Computed properties of Tl5SeCl3 (P-62m)

Tl5SeCl3 was modelled from K5TeCl3 (P-62m; itself a randomly generated crystal) by replacing Te by Se, then replacing K by Cs, then replacing Cs by Tl.

How was it computed?
We optimised the atoms and lattice with plane-wave LDA in GPAW, keeping the symmetry. We then ran the hybrid HSEsol (VASP) on the result. For comparison we relaxed it with the machine-learned potential PET-MAD-S 1.6.

Computing times, on virtual CPUs of a shared server
Method | k-points | One run
LDA (GPAW) | 3×3×5 | 80 s on 2 CPUs
r2SCAN (VASP) | 3×3×5 | not given
HSEsol (VASP) | 2×2×3 | not given
PET-MAD-S 1.6 | n/a | under 1 s on 1 CPU
One run is the wall time to compute the 9-atom cell from scratch, at fixed geometry with those k-points, plus any analysis of its bands, orbitals and charges, which differs between methods.

An atom moved by 1.6 Å as the cell relaxed, so its bonds may not be those that it was built with. A machine-learned potential finds that this structure, once disturbed, distorts and gains at least 113 meV per atom. Spin-orbit coupling is left out of the properties listed below, though the crystal holds Tl.

What does the calculation predict?
Method | Band gap (eV) | Formation energy (eV/atom) | Volume per atom (Å³) | Highest TO phonon at Γ (cm⁻¹)
LDA | 0.00 | −0.591 | 28.51 | 172
HSEsol | 0.18 | n/a | n/a | n/a
PET-MAD-S 1.6 | n/a | −0.774 | 33.61 | 159

It has no band gap in LDA. Local-orbital PBE in the program CP2K disagrees on the band gap, giving 0.67 eV.

What is known of its stability?
At 0 K, LDA finds it unstable, with imaginary vibration at the zone centre (down to 96i cm⁻¹).

Where are the atoms?
data_Tl5SeCl3
_symmetry_space_group_name_H-M 'P-62m'
_symmetry_Int_Tables_number 189
_cell_length_a 9.05
_cell_length_b 9.05
_cell_length_c 3.617
_cell_angle_alpha 90
_cell_angle_beta 90
_cell_angle_gamma 120
loop_
_atom_site_label
_atom_site_fract_x
_atom_site_fract_y
_atom_site_fract_z
Cl1 0 0.3707 0
Tl1 0 0.7493 0.5
Tl2 0.3333 0.6667 0
Se1 0 0 0